Relaxed crystal structures

NiVN (P4/nmm), relaxed in r2SCAN:
{"group": "P4/nmm", "origin": 2, "cell": {"a": 2.848, "c": 6.981}, "sites": [["V", "2c", 0.25, 0.25, 0.6625], ["N", "2c", 0.25, 0.25, 0.3658], ["Ni", "2c", 0.25, 0.25, 0.0986]]}

NiVN (P3m1), relaxed in r2SCAN:
{"group": "P3m1", "cell": {"a": 2.692, "c": 13.637}, "sites": [["V", "1a", 0, 0, 0], ["N", "1b", "1/3", "2/3", 0.0954], ["V", "1a", 0, 0, 0.193], ["N", "1b", "1/3", "2/3", 0.2884], ["V", "1a", 0, 0, 0.3881], ["N", "1b", "1/3", "2/3", 0.4778], ["Ni", "1a", 0, 0, 0.5712], ["Ni", "1c", "2/3", "1/3", 0.7124], ["Ni", "1b", "1/3", "2/3", 0.8544]]}

VNiP (P-62m), no spin, relaxed in r2SCAN:
{"group": "P-62m", "cell": {"a": 5.796, "c": 3.544}, "sites": [["V", "3g", 0.5925, 0, 0.5], ["Ni", "3f", 0.255, 0, 0], ["P", "2c", "1/3", "2/3", 0], ["P", "1b", 0, 0, 0.5]]}

NbPdP (Pnma), relaxed in r2SCAN:
{"group": "Pnma", "cell": {"a": 6.405, "b": 3.711, "c": 7.469}, "sites": [["Nb", "4c", 0.0273, 0.25, 0.1521], ["Pd", "4c", 0.1432, 0.25, 0.5697], ["P", "4c", 0.2661, 0.25, 0.869]]}
